Relaxed structures from a DFT study of interstitial C near the interface of SiO2 on 4H-SiC(1-100)

They can include metastable forms and reference structures, such as a clean host or a free molecule. Learned potentials proposed many of the starting structures, and made any amorphous part.

A periodic cell (C81H4O69Si112, charge -1, net moment 1 μB), relaxed in r2SCAN:
266
Lattice="12.3112 0 0 0 10.0772 0 -0.1149 0.7693 25.09" pbc="T T T"
C 4.608 7.19 0.144
Si 7.634 5.153 0.155
Si 4.534 5.276 0.165
C 7.764 7.066 0.191
C 1.492 7.179 0.233
H 3.038 10.03 0.17
Si 10.758 5.144 0.34
Si 1.485 5.289 0.311
C 10.746 7.038 0.365
C 6.083 4.578 1.045
Si 6.168 7.768 1.043
Si 6.1 2.695 1.133
Si 3.033 2.783 1.124
C 9.162 4.543 1.124
Si 3.059 7.762 1.118
Si 9.191 2.7 1.222
Si 12.3 2.651 1.156
C -0.004 4.537 1.178
C 3.042 4.676 1.184
Si 9.215 7.754 1.19
Si 12.285 7.759 1.177
C 3.046 9.631 1.194
C 12.238 9.638 1.188
C 6.171 9.654 1.156
C 9.195 9.653 1.172
Si 1.502 0.196 2.036
Si 4.598 0.204 2.017
C 1.532 2.089 2.033
C 4.557 2.103 2.007
Si 7.669 0.191 2.082
Si 10.726 0.186 2.088
C 7.638 2.088 2.066
C 10.748 2.081 2.071
C 6.152 7.12 2.849
Si 6.117 5.22 2.865
Si 9.185 5.214 2.907
Si 12.288 5.204 2.946
Si 3.051 5.254 2.944
C 3.058 7.142 2.914
C 9.212 7.111 2.946
C 12.29 7.105 2.941
Si 1.517 2.711 3.815
Si 4.575 2.714 3.796
Si 7.655 2.71 3.825
Si 10.745 2.707 3.831
C 1.517 4.601 3.842
C 4.591 4.605 3.804
C 7.649 4.598 3.798
C 10.732 4.595 3.816
Si 7.668 7.739 3.805
Si 10.751 7.735 3.832
Si 1.517 7.751 3.819
Si 4.607 7.756 3.777
C 1.503 9.639 3.819
C 4.598 9.645 3.802
C 7.672 9.628 3.843
C 10.739 9.625 3.85
Si 3.051 0.189 4.695
Si 6.128 0.192 4.704
Si 9.207 0.186 4.73
Si 12.283 0.189 4.719
C 3.047 2.086 4.701
C 6.116 2.086 4.691
C 9.203 2.084 4.717
C 12.285 2.087 4.711
Si 1.509 5.231 5.615
Si 4.592 5.233 5.58
Si 7.662 5.231 5.582
Si 10.739 5.231 5.595
C 1.514 7.126 5.606
C 4.6 7.13 5.569
C 7.67 7.124 5.587
C 10.749 7.122 5.608
Si 3.044 2.712 6.472
Si 6.126 2.712 6.459
Si 9.21 2.713 6.491
Si 12.278 2.713 6.485
C 3.056 4.603 6.495
C 6.123 4.599 6.465
C 9.206 4.602 6.483
C 12.271 4.603 6.499
Si -0.029 7.749 6.502
Si 3.06 7.749 6.48
Si 6.136 7.752 6.47
Si 9.21 7.75 6.489
C -0.029 9.637 6.497
C 3.048 9.638 6.477
C 6.133 9.64 6.479
C 9.215 9.639 6.502
C 4.589 2.087 7.33
C 1.498 2.087 7.362
C 7.665 2.089 7.356
C 10.752 2.096 7.398
Si 1.508 10.269 7.376
Si 4.589 10.268 7.353
Si 7.673 10.272 7.371
Si 10.753 10.273 7.396
Si 6.124 5.234 8.235
C 6.145 7.127 8.242
Si 3.056 5.231 8.283
Si 9.21 5.237 8.266
Si 12.263 5.234 8.283
C -0.037 7.127 8.29
C 3.062 7.126 8.268
C 9.212 7.131 8.268
Si 1.489 2.706 9.134
Si 4.594 2.715 9.085
Si 7.665 2.719 9.126
C 7.657 4.607 9.104
Si 4.622 7.743 9.14
C 4.595 9.627 9.12
C 7.682 9.645 9.144
Si 10.754 2.722 9.19
C 1.492 4.597 9.152
C 4.61 4.604 9.17
C 10.73 4.614 9.214
Si 1.514 7.752 9.157
Si 7.676 7.759 9.152
Si 10.731 7.757 9.189
C 1.503 9.638 9.158
C 10.759 9.646 9.177
C 3.054 2.058 9.922
C 6.11 2.086 9.964
C 9.198 2.091 10.024
Si 3.061 10.238 10.014
Si 6.128 10.279 9.992
Si 9.22 10.284 10.049
C -0.012 2.105 10.116
Si -0.021 10.278 10.092
Si 1.486 5.244 10.923
Si 7.647 5.248 10.856
C 1.517 7.136 10.936
C 4.662 7.126 10.923
C 7.679 7.147 10.938
Si 4.651 5.232 10.988
Si 10.722 5.267 11.025
C 10.709 7.161 11.001
Si 3.04 2.708 11.624
Si 6.069 2.699 11.721
C 3.036 4.598 11.748
Si 9.214 2.701 11.797
C 9.125 4.577 11.78
Si 3.111 7.71 11.776
Si -0.032 7.769 11.821
Si 6.168 7.817 11.825
C 3.076 9.58 11.799
C 6.137 9.691 11.752
C 9.225 9.707 11.837
Si -0.011 2.762 11.939
C 6.21 4.571 11.876
C -0.04 4.656 11.93
Si 9.168 7.831 11.888
C -0.018 9.634 11.891
C 4.521 2.103 12.598
C 7.608 2.138 12.624
C 1.618 2.054 12.667
C 10.735 2.099 12.721
Si 1.57 10.222 12.708
Si 4.596 10.29 12.656
Si 7.649 10.353 12.654
Si 10.764 10.303 12.805
O 8.709 4.959 13.152
O 3.288 6.937 13.226
O 12.23 7.099 13.318
Si 2.998 5.347 13.457
O 6.357 7.516 13.453
O 8.941 7.591 13.519
Si 7.17 4.466 13.561
Si 0.081 5.501 13.629
H 10.668 2.488 13.747
O 7.32 2.843 13.885
O 2.137 2.527 13.966
Si 3.782 2.79 14.142
H 4.633 9.829 14.058
O 1.571 5.256 14.194
O 1.72 9.692 14.23
O 7.592 9.764 14.166
O 4.02 4.418 14.321
Si 7.615 8.135 14.337
O 10.837 9.847 14.376
O 11.392 5.046 14.801
O 6.709 5.122 14.927
O 4.239 2.102 15.501
O 2.791 7.701 15.73
Si 1.742 8.949 15.672
O 7.538 7.934 15.927
O 0.209 8.457 15.932
Si 11.167 9.377 15.907
O 11.129 2.97 16.379
Si 11.335 4.581 16.361
Si 6.191 5.177 16.473
O 5.083 6.375 16.474
O 9.861 8.718 16.559
Si 3.988 7.49 16.829
O 2.27 10.041 16.762
O 11.581 0.518 16.863
Si 4.253 2.84 16.949
O 5.557 3.772 17.002
O 3.013 3.868 17.133
O 0.458 4.859 17.124
O 10.067 5.233 17.065
O 4.62 8.993 17.086
Si 8.367 8.582 17.211
O 7.468 5.387 17.378
Si 11.781 1.965 17.468
O 1.028 2.358 17.674
Si 3.588 10.115 17.726
Si 1.56 3.883 17.834
O 4.178 1.54 17.927
O 7.711 9.963 17.857
Si 8.871 5.253 18.213
O 3.219 7.075 18.199
O 8.308 7.667 18.51
O 11.144 2.134 18.931
O 8.835 3.797 18.968
O 3.201 9.55 19.199
C 9.071 6.701 19.282
O 1.781 4.271 19.386
Si 7.956 10.159 19.489
Si 3.317 7.961 19.556
O 9.554 9.812 19.585
O 7.751 1.644 20.012
O 4.78 7.666 20.152
O 11.715 8.117 20.321
Si 8.541 3.056 20.366
O 6.96 9.216 20.412
Si 11.305 2.067 20.54
O 2.073 7.551 20.473
Si 10.63 9.29 20.67
Si 1.184 4.281 20.888
Si 6.086 7.991 21.048
O 11.557 10.61 20.99
O 9.912 2.628 21.131
O 0.201 3.01 21.075
O 0.384 5.683 21.088
Si 0.592 7.295 21.064
O 6.863 6.601 21.319
O 7.87 4.149 21.41
O 2.437 4.108 21.949
O 9.662 8.966 21.924
Si 7.845 5.61 22.138
O 9.252 6.403 22.444
O 5.467 8.353 22.502
O 0.614 7.858 22.575
Si 9.368 7.899 23.061
O 2.923 8.963 23.112
Si 2.743 4.492 23.486
Si 1.391 8.775 23.628
Si 4.466 8.927 23.595
O 7.325 5.407 23.704
O 0.761 10.293 23.679
O 4.953 10.495 23.743
O 4.091 5.408 23.752
O 7.64 0.911 23.855
O 10.494 0.875 23.885
O 1.459 5.404 23.91
O 7.993 8.277 23.904
H 10.726 5.48 24.029
O 10.646 8.152 24.046
Si 6.165 1.117 24.548
Si 11.982 1.034 24.555
Si 9.068 1.207 24.589
O 2.864 3.251 24.573
O 5.95 2.725 24.748
O -0.087 2.653 24.768
O 9.083 2.828 24.814

A periodic cell (C81H4O69Si112, charge -1, net moment 1 μB), relaxed in r2SCAN:
266
Lattice="12.3112 0 0 0 10.0772 0 -0.1149 0.7693 25.09" pbc="T T T"
Si 7.621 5.201 0.24
Si 4.523 5.299 0.183
C 1.476 7.197 0.246
C 4.585 7.213 0.186
H 3.026 10.04 0.175
Si 10.737 5.173 0.343
Si 1.474 5.308 0.316
C 7.739 7.107 0.252
C 10.724 7.067 0.374
Si 6.09 2.716 1.141
Si 3.023 2.801 1.122
C 6.064 4.6 1.083
Si 3.04 7.779 1.139
Si 6.146 7.797 1.077
Si 9.181 2.724 1.229
Si 12.291 2.672 1.155
C 9.157 4.569 1.155
C 12.291 4.558 1.173
C 3.028 4.693 1.192
Si 9.204 7.789 1.214
Si 12.27 7.78 1.181
C 3.034 9.649 1.202
C 6.158 9.68 1.164
C 9.188 9.683 1.177
C 12.229 9.659 1.191
Si 1.491 0.214 2.037
Si 4.587 0.224 2.02
C 1.523 2.107 2.031
C 4.545 2.121 2.01
Si 7.66 0.212 2.083
Si 10.718 0.208 2.089
C 7.629 2.109 2.069
C 10.741 2.102 2.073
Si 6.104 5.236 2.888
Si 9.185 5.233 2.927
Si 12.28 5.218 2.945
C 6.142 7.135 2.871
C 12.283 7.119 2.943
C 3.048 7.154 2.926
Si 3.043 5.266 2.95
C 9.208 7.129 2.961
Si 1.512 2.722 3.812
Si 4.569 2.725 3.797
Si 7.65 2.724 3.825
Si 10.743 2.72 3.831
C 1.509 4.611 3.841
C 4.581 4.615 3.814
C 7.645 4.612 3.807
C 10.731 4.607 3.823
Si 10.749 7.75 3.837
Si 1.51 7.762 3.822
Si 4.599 7.769 3.786
Si 7.663 7.754 3.814
C 7.668 9.642 3.843
C 10.737 9.638 3.849
C 1.499 9.65 3.818
C 4.593 9.657 3.803
Si 3.047 0.198 4.692
Si 6.124 0.202 4.701
Si 9.204 0.197 4.726
Si 12.281 0.199 4.716
C 3.043 2.094 4.697
C 6.112 2.095 4.688
C 9.2 2.094 4.713
C 12.282 2.095 4.708
Si 1.508 5.237 5.613
Si 4.59 5.239 5.584
Si 7.663 5.238 5.585
Si 10.742 5.237 5.597
C 1.515 7.132 5.603
C 4.599 7.135 5.572
C 7.672 7.13 5.588
C 10.754 7.128 5.607
Si -0.031 2.716 6.479
Si 3.046 2.714 6.466
Si 6.127 2.714 6.454
Si 9.212 2.716 6.485
C 3.056 4.604 6.492
C 6.124 4.601 6.463
C 9.208 4.605 6.48
C 12.274 4.605 6.496
Si -0.023 7.752 6.496
Si 3.061 7.751 6.476
Si 6.137 7.755 6.465
Si 9.214 7.754 6.481
C -0.025 9.64 6.49
C 3.051 9.64 6.471
C 6.136 9.642 6.472
C 9.218 9.642 6.495
C 4.592 2.085 7.322
C 7.667 2.089 7.347
Si 4.595 10.267 7.345
C 1.502 2.086 7.352
C 10.754 2.096 7.388
Si 1.514 10.269 7.366
Si 7.677 10.273 7.362
Si 10.757 10.274 7.386
Si 6.132 5.229 8.23
C 6.153 7.121 8.229
Si -0.039 5.23 8.278
Si 3.064 5.226 8.276
Si 9.216 5.233 8.259
C -0.023 7.123 8.277
C 3.069 7.121 8.26
C 9.224 7.126 8.253
Si 1.499 2.7 9.122
Si 4.603 2.707 9.076
Si 7.67 2.712 9.117
C 1.503 4.59 9.142
C 7.665 4.598 9.095
Si 1.526 7.745 9.148
Si 4.631 7.734 9.125
Si 7.687 7.752 9.127
C 1.517 9.631 9.142
C 4.609 9.619 9.108
C 7.693 9.638 9.132
Si 10.761 2.716 9.178
C 4.619 4.595 9.161
C 10.736 4.607 9.204
Si 10.747 7.752 9.165
C 10.77 9.641 9.162
C 3.064 2.048 9.91
C 6.119 2.072 9.956
C 9.204 2.083 10.01
Si 3.076 10.228 9.998
Si 6.142 10.265 9.983
Si 9.232 10.279 10.035
C -0.002 2.095 10.094
Si -0.004 10.268 10.071
Si 7.659 5.235 10.846
Si 1.505 5.232 10.909
C 1.536 7.123 10.926
C 4.677 7.107 10.9
C 7.699 7.134 10.897
Si 4.664 5.213 10.976
Si 10.734 5.254 11.012
C 10.737 7.147 10.961
Si 3.053 2.693 11.614
Si 6.081 2.669 11.717
C 3.053 4.582 11.738
C 6.157 9.666 11.744
Si 9.22 2.685 11.785
C 9.133 4.563 11.776
Si 3.132 7.694 11.76
Si -0.016 7.753 11.803
Si 6.187 7.792 11.781
Si 9.205 7.816 11.817
C 3.099 9.564 11.774
C 9.251 9.693 11.821
Si 0.003 2.751 11.909
C 6.223 4.544 11.864
C -0.02 4.642 11.9
C 0.012 9.618 11.862
C 1.624 2.04 12.644
C 4.529 2.081 12.596
C 7.62 2.096 12.627
Si 4.613 10.266 12.644
C 10.75 2.095 12.684
Si 1.599 10.208 12.684
Si 7.672 10.304 12.663
Si 10.807 10.306 12.765
O 8.712 4.911 13.156
O 3.319 6.92 13.207
O 12.219 7.073 13.297
Si 3.019 5.331 13.446
O 6.397 7.425 13.386
O 9.017 7.517 13.427
Si 7.169 4.426 13.551
Si 0.1 5.473 13.593
H 10.692 2.465 13.717
O 2.127 2.526 13.941
O 7.317 2.804 13.881
H 4.657 9.793 14.042
Si 3.773 2.762 14.141
O 1.587 5.264 14.174
Si 7.681 8 14.244
O 7.631 9.638 14.155
O 1.811 9.679 14.2
O 4.019 4.39 14.323
O 10.994 9.928 14.338
O 11.42 4.938 14.737
O 6.685 5.069 14.912
O 4.184 2.037 15.493
Si 1.853 8.923 15.635
O 2.897 7.673 15.702
O 7.672 7.592 15.786
Si 11.288 9.356 15.834
O 0.321 8.437 15.875
O 11.187 2.839 16.326
Si 11.375 4.45 16.287
O 9.966 8.58 16.253
Si 6.186 5.075 16.46
O 5.136 6.319 16.546
O 2.348 10.002 16.744
O 5.524 3.688 16.945
O 10.081 5.098 16.947
Si 4.035 7.44 16.859
O 11.577 10.482 16.945
Si 4.23 2.761 16.951
Si 8.606 8.159 17.016
O 0.462 4.77 17.081
O 4.677 8.93 17.144
O 2.996 3.79 17.156
O 7.473 5.141 17.379
Si 11.773 1.882 17.504
O 1.016 2.289 17.75
O 7.766 9.311 17.836
Si 3.636 10.058 17.751
O 4.202 1.482 17.941
Si 1.547 3.822 17.857
Si 8.927 5.244 18.093
O 3.199 7.036 18.193
C 8.962 7.02 18.408
O 11.087 2.138 18.927
O 3.198 9.502 19.21
O 9.067 4.214 19.288
O 1.745 4.315 19.381
Si 8.046 9.157 19.442
O 8.483 7.527 19.582
Si 3.208 7.913 19.56
O 9.517 9.83 19.63
O 7.605 1.985 19.988
O 4.575 7.532 20.311
O 1.873 7.579 20.366
O 11.516 8.071 20.44
O 6.767 9.081 20.447
Si 11.256 2.117 20.547
Si 8.503 3.149 20.454
Si 10.585 9.385 20.758
Si 1.158 4.293 20.889
O 0.217 3 21.049
O 11.563 10.65 20.993
O 0.311 5.669 21.12
Si 0.472 7.283 21.094
Si 5.915 7.866 21.142
O 9.924 2.68 21.199
O 6.721 6.5 21.387
O 7.937 4.204 21.612
O 2.421 4.152 21.946
O 9.571 9.1 21.991
Si 7.792 5.64 22.242
O 9.165 6.539 22.4
O 0.593 7.863 22.593
O 5.422 8.299 22.606
Si 9.302 7.99 23.097
O 2.898 8.977 23.129
Si 2.738 4.52 23.484
Si 1.368 8.788 23.64
Si 4.427 8.948 23.65
O 0.738 10.305 23.68
O 4.085 5.436 23.767
O 7.317 5.483 23.804
O 4.932 10.509 23.76
O 7.627 0.936 23.87
O 10.483 0.906 23.895
O 1.454 5.431 23.915
H 10.671 5.522 24.025
O 7.941 8.317 23.967
O 10.606 8.195 24.058
Si 6.151 1.141 24.548
Si 11.97 1.058 24.557
Si 9.055 1.243 24.587
O 2.855 3.276 24.57
O -0.09 2.675 24.769
O 5.934 2.75 24.756
O 9.074 2.862 24.82

A periodic cell (C81H4O69Si112, net moment 2 μB), relaxed in r2SCAN:
266
Lattice="12.3112 0 0 0 10.0772 0 -0.1149 0.7693 25.09" pbc="T T T"
Si 7.633 5.16 0.184
Si 4.533 5.279 0.173
C 7.76 7.068 0.204
C 1.491 7.184 0.233
C 4.606 7.193 0.153
H 3.038 10.033 0.172
Si 10.754 5.148 0.346
Si 1.484 5.295 0.312
C 10.742 7.041 0.366
Si 6.1 2.693 1.135
Si 3.032 2.785 1.125
C 9.16 4.544 1.131
C 6.081 4.577 1.05
Si 3.057 7.766 1.125
Si 6.164 7.773 1.053
Si 9.19 2.7 1.225
Si 12.3 2.654 1.157
C 12.304 4.541 1.173
C 3.039 4.679 1.185
Si 9.215 7.76 1.196
Si 12.283 7.764 1.178
C 3.046 9.634 1.196
C 12.238 9.642 1.19
C 6.171 9.657 1.158
C 9.196 9.656 1.176
Si 1.502 0.199 2.04
Si 4.596 0.207 2.02
C 1.532 2.092 2.032
C 4.556 2.105 2.006
Si 7.668 0.193 2.087
Si 10.727 0.189 2.093
C 7.638 2.09 2.066
C 10.748 2.084 2.072
Si 6.115 5.221 2.873
Si 9.186 5.217 2.915
Si 12.286 5.206 2.947
Si 3.049 5.256 2.947
C 3.056 7.144 2.916
C 6.151 7.121 2.854
C 9.21 7.113 2.948
C 12.288 7.107 2.94
Si 1.516 2.712 3.816
Si 4.575 2.715 3.798
Si 7.655 2.711 3.827
Si 10.746 2.709 3.834
C 1.515 4.602 3.841
C 4.589 4.606 3.805
C 7.649 4.599 3.801
C 10.732 4.596 3.817
Si 7.667 7.741 3.81
Si 10.751 7.737 3.835
Si 1.515 7.753 3.822
Si 4.605 7.758 3.782
C 1.503 9.641 3.82
C 4.598 9.646 3.804
C 7.672 9.629 3.845
C 10.739 9.626 3.852
Si 3.05 0.19 4.698
Si 6.127 0.193 4.707
Si 9.207 0.187 4.733
Si 12.283 0.19 4.722
C 3.047 2.087 4.7
C 6.116 2.087 4.692
C 9.203 2.085 4.718
C 12.285 2.088 4.712
Si 1.508 5.233 5.615
Si 4.591 5.234 5.582
Si 7.661 5.232 5.585
Si 10.739 5.231 5.597
C 1.512 7.127 5.607
C 4.599 7.131 5.572
C 7.67 7.125 5.589
C 10.748 7.122 5.61
Si 3.044 2.712 6.472
Si 6.126 2.712 6.46
Si 9.211 2.713 6.493
Si 12.278 2.714 6.486
C 3.055 4.603 6.495
C 6.122 4.599 6.466
C 9.206 4.602 6.484
C 12.271 4.603 6.499
Si -0.03 7.749 6.504
Si 3.059 7.749 6.481
Si 6.135 7.753 6.472
Si 9.209 7.75 6.491
C -0.029 9.637 6.499
C 3.047 9.638 6.479
C 6.133 9.64 6.481
C 9.215 9.639 6.505
C 4.589 2.086 7.33
C 1.498 2.087 7.362
C 7.665 2.088 7.356
C 10.752 2.095 7.399
Si 1.507 10.269 7.377
Si 4.589 10.268 7.354
Si 7.673 10.272 7.373
Si 10.753 10.273 7.398
Si 6.124 5.233 8.235
C 6.146 7.126 8.245
Si 3.056 5.231 8.282
Si 9.21 5.237 8.265
Si 12.264 5.234 8.283
C -0.038 7.127 8.292
C 3.061 7.126 8.27
C 9.212 7.13 8.271
Si 1.49 2.705 9.132
Si 4.594 2.715 9.084
Si 7.665 2.718 9.125
C 7.657 4.606 9.103
Si 4.621 7.742 9.14
C 4.596 9.626 9.121
C 7.683 9.644 9.148
Si 10.755 2.721 9.19
C 1.493 4.596 9.151
C 4.61 4.603 9.169
C 10.73 4.614 9.213
Si 1.513 7.751 9.158
Si 7.676 7.758 9.154
Si 10.73 7.757 9.19
C 1.502 9.637 9.161
C 10.759 9.645 9.18
C 3.054 2.057 9.921
C 6.111 2.084 9.963
C 9.198 2.089 10.025
Si 3.061 10.236 10.013
Si 6.128 10.277 9.992
C -0.012 2.104 10.116
Si -0.022 10.277 10.093
Si 9.221 10.283 10.052
Si 1.489 5.242 10.919
Si 7.649 5.247 10.851
C 1.517 7.134 10.939
C 4.662 7.125 10.925
C 7.68 7.146 10.943
Si 4.651 5.231 10.984
Si 10.723 5.266 11.021
C 10.708 7.16 11.004
Si 3.039 2.706 11.621
Si 6.069 2.696 11.717
C 3.039 4.595 11.748
Si 9.215 2.7 11.796
C 9.127 4.575 11.777
Si 3.111 7.708 11.776
Si -0.032 7.768 11.822
Si 6.166 7.816 11.824
C 3.076 9.578 11.799
C 6.138 9.69 11.756
C 9.226 9.706 11.847
Si -0.009 2.759 11.935
C 6.21 4.568 11.87
C -0.037 4.653 11.923
Si 9.169 7.829 11.89
C -0.019 9.632 11.897
C 4.522 2.102 12.597
C 7.608 2.138 12.626
C 1.618 2.052 12.666
C 10.736 2.099 12.723
Si 1.571 10.221 12.704
Si 4.595 10.289 12.655
Si 7.648 10.355 12.656
Si 10.766 10.305 12.811
O 8.709 4.964 13.149
O 3.291 6.936 13.229
O 12.226 7.095 13.321
Si 7.169 4.465 13.54
Si 3.002 5.345 13.454
O 6.352 7.518 13.459
O 8.941 7.592 13.53
Si 0.09 5.496 13.61
H 10.671 2.492 13.747
O 7.321 2.848 13.887
O 2.135 2.525 13.967
Si 3.78 2.786 14.136
H 4.631 9.829 14.059
O 1.573 5.255 14.194
O 1.72 9.688 14.229
O 7.591 9.767 14.176
O 4.019 4.415 14.329
Si 7.611 8.138 14.327
O 10.841 9.864 14.398
O 11.402 5.023 14.785
O 6.699 5.133 14.903
O 4.235 2.091 15.495
O 2.802 7.692 15.729
Si 1.756 8.942 15.662
O 7.543 7.951 15.935
O 0.222 8.444 15.933
Si 11.194 9.378 15.911
O 11.201 2.909 16.345
Si 11.393 4.518 16.32
Si 6.17 5.155 16.433
O 5.093 6.369 16.494
O 9.879 8.721 16.584
Si 3.989 7.483 16.833
O 2.284 10.034 16.754
Si 4.262 2.82 16.941
O 11.605 10.555 16.924
O 5.571 3.752 16.987
O 10.1 5.122 17.049
O 3.034 3.856 17.149
O 0.482 4.83 17.113
O 4.633 8.98 17.094
Si 8.372 8.644 17.168
O 7.479 5.351 17.325
Si 11.82 1.939 17.487
O 1.057 2.343 17.733
Si 3.599 10.108 17.72
O 4.204 1.526 17.924
Si 1.586 3.875 17.852
O 7.716 9.967 17.888
Si 8.869 5.122 18.101
O 3.217 7.071 18.203
O 8.301 7.673 18.494
O 11.133 2.159 18.927
O 8.815 3.786 18.994
C 9.006 6.677 19.006
O 3.203 9.556 19.195
O 1.79 4.31 19.392
Si 7.941 10.175 19.528
Si 3.291 7.969 19.553
O 9.537 9.803 19.612
O 7.736 1.651 20.05
O 4.743 7.665 20.18
Si 8.529 3.055 20.41
O 2.014 7.587 20.436
O 11.624 8.099 20.351
O 6.943 9.202 20.405
Si 11.316 2.105 20.536
Si 10.631 9.348 20.718
Si 1.194 4.312 20.893
O 11.574 10.646 20.992
O 9.916 2.643 21.138
O 0.205 3.043 21.067
O 0.362 5.7 21.087
Si 0.559 7.313 21.071
Si 6.056 7.985 21.061
O 6.881 6.603 21.264
O 7.863 4.166 21.42
O 2.442 4.136 21.948
O 9.637 9.001 21.94
Si 7.821 5.624 22.159
O 9.236 6.444 22.346
O 5.476 8.323 22.525
O 0.599 7.893 22.569
Si 9.357 7.909 23.065
O 2.928 8.955 23.105
Si 2.748 4.505 23.492
Si 1.396 8.786 23.634
Si 4.467 8.921 23.608
O 7.341 5.436 23.715
O 0.767 10.304 23.679
O 4.965 10.486 23.734
O 4.099 5.416 23.754
O 7.646 0.905 23.856
O 10.496 0.876 23.886
O 1.462 5.421 23.904
O 7.98 8.248 23.903
H 10.695 5.498 24.026
O 10.637 8.141 24.04
Si 11.985 1.04 24.561
Si 6.169 1.115 24.551
Si 9.072 1.209 24.597
O 2.862 3.259 24.57
O 5.955 2.725 24.746
O -0.089 2.66 24.766
O 9.082 2.832 24.813
